Relaxed structures: I41/amd YPO4(100) on P63/mmc SrIn2P2(0001)

2 cells of YPO4(100) on 6 of SrIn2P2(0001), with [010] along [1-100]; the film is strained by +3.7% and +2.3% in the plane and −1.1% along its normal. The learned potential PET-MAD placed the film on the substrate, for up to three pairs of terminations. DFT then relaxed up to 6 Å on each side of the interface, with the rest of the substrate held and the rest of the film rigid, and the same atoms of each slab alone.

The interface (36 In, 96 O, 60 P, 18 Sr and 24 Y atoms), relaxed in r2SCAN+rVV10:
234
Lattice="0 7.1145 0 -12.3227 0 0 0 0 60.48" pbc="T T F"
In -10.269 1.188 7.49
In -6.162 1.188 7.49
In -2.054 1.188 7.49
In -8.216 4.745 7.49
In -4.108 4.745 7.49
In 0 4.745 7.49
P -8.215 2.374 8.702
P -4.108 2.374 8.702
P 0 2.374 8.702
P -10.269 5.932 8.702
P -6.161 5.932 8.702
P -2.054 5.932 8.702
Sr -8.215 0.002 10.629
Sr -4.107 0.002 10.629
Sr 0 0.002 10.629
Sr -10.269 3.559 10.629
Sr -6.161 3.559 10.629
Sr -2.054 3.559 10.629
P -10.269 1.186 12.612
P -6.161 1.186 12.612
P -2.054 1.186 12.612
P -8.215 4.743 12.612
P -4.108 4.743 12.612
P 0 4.743 12.612
In -8.215 2.372 13.746
In -4.108 2.372 13.746
In 0 2.372 13.746
In -10.269 5.929 13.746
In -6.161 5.929 13.746
In -2.054 5.929 13.746
In -8.215 2.372 16.525
In -4.108 2.372 16.525
In 0 2.372 16.525
In -10.269 5.929 16.525
In -6.161 5.929 16.525
In -2.054 5.929 16.525
P -10.269 1.186 17.66
P -6.161 1.186 17.66
P -2.054 1.186 17.66
P -8.215 4.743 17.66
P -4.108 4.743 17.66
P 0 4.743 17.66
Sr -8.215 0 19.606
Sr -4.108 0 19.606
Sr 0 0 19.606
Sr -10.269 3.557 19.606
Sr -6.161 3.557 19.606
Sr -2.054 3.557 19.606
P -8.215 2.372 21.552
P -4.108 2.372 21.552
P 0 2.372 21.552
P -10.269 5.929 21.552
P -6.161 5.929 21.552
P -2.054 5.929 21.552
In -10.269 1.186 22.686
In -6.161 1.186 22.686
In -2.054 1.186 22.686
In -8.215 4.743 22.686
In -4.108 4.743 22.686
In 0 4.743 22.686
In -10.269 1.186 25.465
In -6.161 1.186 25.465
In -2.054 1.186 25.465
In -8.215 4.743 25.465
In -4.108 4.743 25.465
In 0 4.743 25.465
P -8.215 2.372 26.6
P -4.108 2.372 26.6
P 0 2.372 26.6
P -10.269 5.929 26.6
P -6.161 5.929 26.6
P -2.054 5.929 26.6
Sr -4.152 0.005 28.497
Sr -2.054 3.514 28.453
Sr -10.232 3.582 28.577
Sr -6.137 3.597 28.554
Sr -12.305 7.099 28.557
Sr -8.237 7.092 28.603
P -4.011 4.705 30.324
P -6.182 1.194 30.386
P -2.154 1.136 30.451
P -12.32 4.709 30.468
P -8.16 4.826 30.582
P -10.343 1.234 30.907
In -8.108 2.444 31.438
In -2.043 5.885 31.4
In -0.261 2.4 31.498
In -4.234 2.422 31.747
In -5.892 5.991 31.773
In -10.255 5.8 31.971
O -1.441 2.491 33.505
O -1.475 5.978 33.559
O -7.921 2.44 33.68
O -7.665 6.032 33.793
O -3.354 0.105 34.818
O -11.999 1.222 34.834
O -5.933 1.235 34.848
Y -3.795 2.444 34.833
P -0.636 2.445 34.807
O -3.371 4.776 34.815
P -2.413 5.992 34.8
P -6.892 2.441 34.853
O -11.972 3.645 34.884
O -5.95 3.66 34.86
Y -11.587 5.978 34.888
Y -5.554 6.008 34.864
Y -9.929 2.426 34.971
P -8.563 6.002 35.005
O -9.541 0.099 35.058
O -9.497 4.765 35.088
O -1.694 2.434 35.944
O -1.385 5.987 35.975
O -7.873 2.422 36.066
O -7.521 6.018 36.172
O -10.553 2.413 37.101
O -4.397 2.422 37.078
O -11.033 5.978 37.106
O -4.827 5.982 37.082
O -9.058 0.082 38.289
O -2.874 0.078 38.273
O -6.354 1.206 38.274
O -0.204 1.205 38.26
P -11.563 2.418 38.281
Y -8.455 2.419 38.288
P -5.395 2.421 38.27
Y -2.309 2.419 38.257
O -6.356 3.635 38.273
O -0.203 3.631 38.258
O -9.053 4.758 38.281
O -2.873 4.762 38.266
P -10.009 5.976 38.278
Y -6.923 5.978 38.3
P -3.843 5.977 38.27
Y -0.78 5.976 38.262
O -10.575 2.421 39.473
O -4.414 2.421 39.473
O -10.992 5.971 39.473
O -4.831 5.971 39.473
O -7.911 2.418 40.486
O -1.75 2.418 40.486
O -7.494 5.974 40.485
O -1.332 5.974 40.485
O -9.447 0.075 41.675
O -3.286 0.075 41.675
O -12.12 1.201 41.674
O -5.959 1.201 41.674
Y -10.011 2.417 41.676
P -6.917 2.417 41.677
Y -3.85 2.417 41.676
P -0.755 2.417 41.677
O -12.122 3.634 41.678
O -5.961 3.634 41.678
O -9.445 4.758 41.679
O -3.284 4.758 41.679
Y -11.555 5.974 41.677
P -8.489 5.975 41.676
Y -5.394 5.974 41.677
P -2.327 5.975 41.676
O -7.911 2.414 42.867
O -1.75 2.414 42.867
O -7.494 5.978 42.867
O -1.333 5.978 42.867
O -10.574 2.417 43.879
O -4.413 2.417 43.879
O -10.992 5.975 43.88
O -4.831 5.975 43.88
O -9.041 0.076 45.072
O -2.88 0.076 45.072
O -6.364 1.201 45.072
O -0.203 1.201 45.072
P -11.569 2.417 45.069
Y -8.475 2.417 45.071
P -5.408 2.417 45.069
Y -2.313 2.417 45.071
O -6.366 3.632 45.068
O -0.205 3.632 45.068
O -9.039 4.758 45.068
O -2.878 4.758 45.068
P -9.997 5.974 45.071
Y -6.93 5.974 45.07
P -3.836 5.974 45.071
Y -0.769 5.974 45.07
O -10.575 2.421 46.26
O -4.414 2.421 46.26
O -10.992 5.971 46.261
O -4.831 5.971 46.261
O -7.911 2.418 47.274
O -1.75 2.418 47.274
O -7.494 5.974 47.273
O -1.332 5.974 47.273
O -9.429 0.077 48.467
O -3.268 0.077 48.467
O -12.138 1.199 48.469
O -5.976 1.199 48.469
Y -10.035 2.418 48.471
P -6.932 2.417 48.474
Y -3.873 2.418 48.471
P -0.771 2.417 48.474
O -12.139 3.635 48.471
O -5.978 3.635 48.471
O -9.428 4.756 48.47
O -3.266 4.756 48.47
Y -11.532 5.975 48.472
P -8.474 5.974 48.473
Y -5.371 5.975 48.472
P -2.312 5.974 48.473
O -7.938 2.415 49.662
O -1.776 2.415 49.662
O -7.469 5.977 49.661
O -1.308 5.977 49.661
O -10.669 2.416 50.653
O -4.507 2.416 50.653
O -10.898 5.974 50.653
O -4.737 5.974 50.653
Y -8.601 2.417 51.821
Y -2.44 2.417 51.821
Y -6.807 5.974 51.819
Y -0.646 5.974 51.819
O -8.965 0.062 51.942
O -2.803 0.062 51.942
O -6.443 1.213 51.941
O -0.281 1.213 51.941
P -11.603 2.416 51.931
P -5.442 2.416 51.931
O -6.444 3.618 51.94
O -0.283 3.618 51.94
O -8.963 4.772 51.94
O -2.801 4.772 51.94
P -9.966 5.974 51.931
P -3.804 5.974 51.931
O -10.569 2.417 53.039
O -4.407 2.417 53.039
O -11.001 5.973 53.038
O -4.839 5.973 53.038

The strained slab of I41/amd YPO4(100) alone (96 O, 24 P and 24 Y atoms), relaxed in r2SCAN+rVV10:
144
Lattice="0 7.1145 0 -12.3227 0 0 0 0 33.6" pbc="T T F"
O -7.414 2.344 7.139
O -1.253 2.344 7.138
O -6.974 5.902 7.138
O -0.812 5.902 7.138
O -11.534 1.143 8.23
O -5.373 1.143 8.23
P -6.376 2.345 8.245
P -0.215 2.345 8.245
O -11.535 3.547 8.23
O -5.373 3.547 8.23
O -9.014 4.699 8.23
O -2.853 4.699 8.23
P -8.011 5.902 8.245
P -1.85 5.902 8.245
O -9.014 7.104 8.23
O -2.853 7.104 8.23
Y -9.379 2.345 8.35
Y -3.218 2.345 8.35
Y -11.17 5.902 8.35
Y -5.008 5.902 8.35
O -7.303 2.344 9.524
O -1.141 2.344 9.524
O -7.085 5.903 9.524
O -0.923 5.903 9.524
O -10.04 2.345 10.511
O -3.878 2.345 10.511
O -10.509 5.902 10.511
O -4.347 5.902 10.511
O -8.549 0.006 11.703
O -2.388 0.006 11.703
O -11.999 1.126 11.703
O -5.838 1.126 11.704
P -11.045 2.346 11.701
Y -7.943 2.345 11.707
P -4.884 2.346 11.701
Y -1.781 2.345 11.707
O -12.001 3.564 11.701
O -5.84 3.564 11.701
O -8.547 4.683 11.701
O -2.386 4.683 11.701
P -9.503 5.901 11.701
Y -6.444 5.902 11.706
P -3.342 5.901 11.701
Y -0.282 5.902 11.706
O -10.066 2.348 12.9
O -3.904 2.348 12.9
O -10.483 5.899 12.901
O -4.321 5.899 12.901
O -7.402 2.345 13.914
O -1.24 2.345 13.914
O -6.984 5.902 13.912
O -0.823 5.902 13.912
O -8.938 0.003 15.102
O -2.776 0.003 15.102
O -11.611 1.129 15.101
O -5.449 1.129 15.101
Y -9.502 2.345 15.103
P -6.407 2.344 15.104
Y -3.34 2.345 15.103
P -0.246 2.344 15.104
O -11.613 3.562 15.105
O -5.451 3.562 15.105
O -8.936 4.686 15.106
O -2.774 4.686 15.106
Y -11.046 5.902 15.104
P -7.979 5.902 15.103
Y -4.884 5.902 15.104
P -1.818 5.902 15.103
O -7.402 2.341 16.294
O -1.24 2.341 16.294
O -6.985 5.906 16.294
O -0.823 5.906 16.294
O -10.065 2.345 17.306
O -3.903 2.345 17.306
O -10.482 5.903 17.307
O -4.321 5.903 17.307
O -8.532 0.004 18.499
O -2.371 0.004 18.499
O -12.016 1.129 18.5
O -5.855 1.129 18.5
P -11.06 2.345 18.496
Y -7.965 2.345 18.498
P -4.898 2.345 18.496
Y -1.804 2.345 18.498
O -12.018 3.56 18.495
O -5.857 3.56 18.495
O -8.53 4.686 18.495
O -2.368 4.686 18.495
P -9.488 5.902 18.498
Y -6.421 5.902 18.497
P -3.326 5.902 18.498
Y -0.26 5.902 18.497
O -10.066 2.348 19.688
O -3.904 2.348 19.688
O -10.483 5.899 19.688
O -4.321 5.899 19.688
O -7.402 2.345 20.701
O -1.24 2.345 20.701
O -6.984 5.902 20.7
O -0.823 5.902 20.7
O -8.92 0.005 21.894
O -2.759 0.005 21.894
O -11.628 1.127 21.897
O -5.467 1.127 21.897
Y -9.525 2.346 21.898
P -6.423 2.345 21.901
Y -3.364 2.346 21.898
P -0.261 2.345 21.901
O -11.63 3.563 21.899
O -5.469 3.563 21.899
O -8.918 4.684 21.897
O -2.757 4.684 21.897
Y -11.023 5.903 21.899
P -7.964 5.902 21.9
Y -4.861 5.903 21.899
P -1.803 5.902 21.9
O -7.428 2.343 23.089
O -1.267 2.343 23.089
O -6.96 5.905 23.088
O -0.798 5.905 23.088
O -10.159 2.344 24.081
O -3.998 2.344 24.081
O -10.389 5.902 24.08
O -4.227 5.902 24.08
Y -8.092 2.345 25.248
Y -1.93 2.345 25.248
Y -6.297 5.902 25.246
Y -0.136 5.902 25.246
O -12.095 1.141 25.368
O -5.933 1.141 25.368
P -11.094 2.344 25.358
P -4.932 2.344 25.358
O -12.096 3.546 25.367
O -5.934 3.546 25.367
O -8.453 4.699 25.367
O -2.292 4.699 25.367
P -9.456 5.901 25.359
P -3.295 5.901 25.359
O -8.455 7.105 25.369
O -2.294 7.105 25.369
O -10.059 2.345 26.466
O -3.898 2.345 26.466
O -10.491 5.901 26.465
O -4.33 5.901 26.465
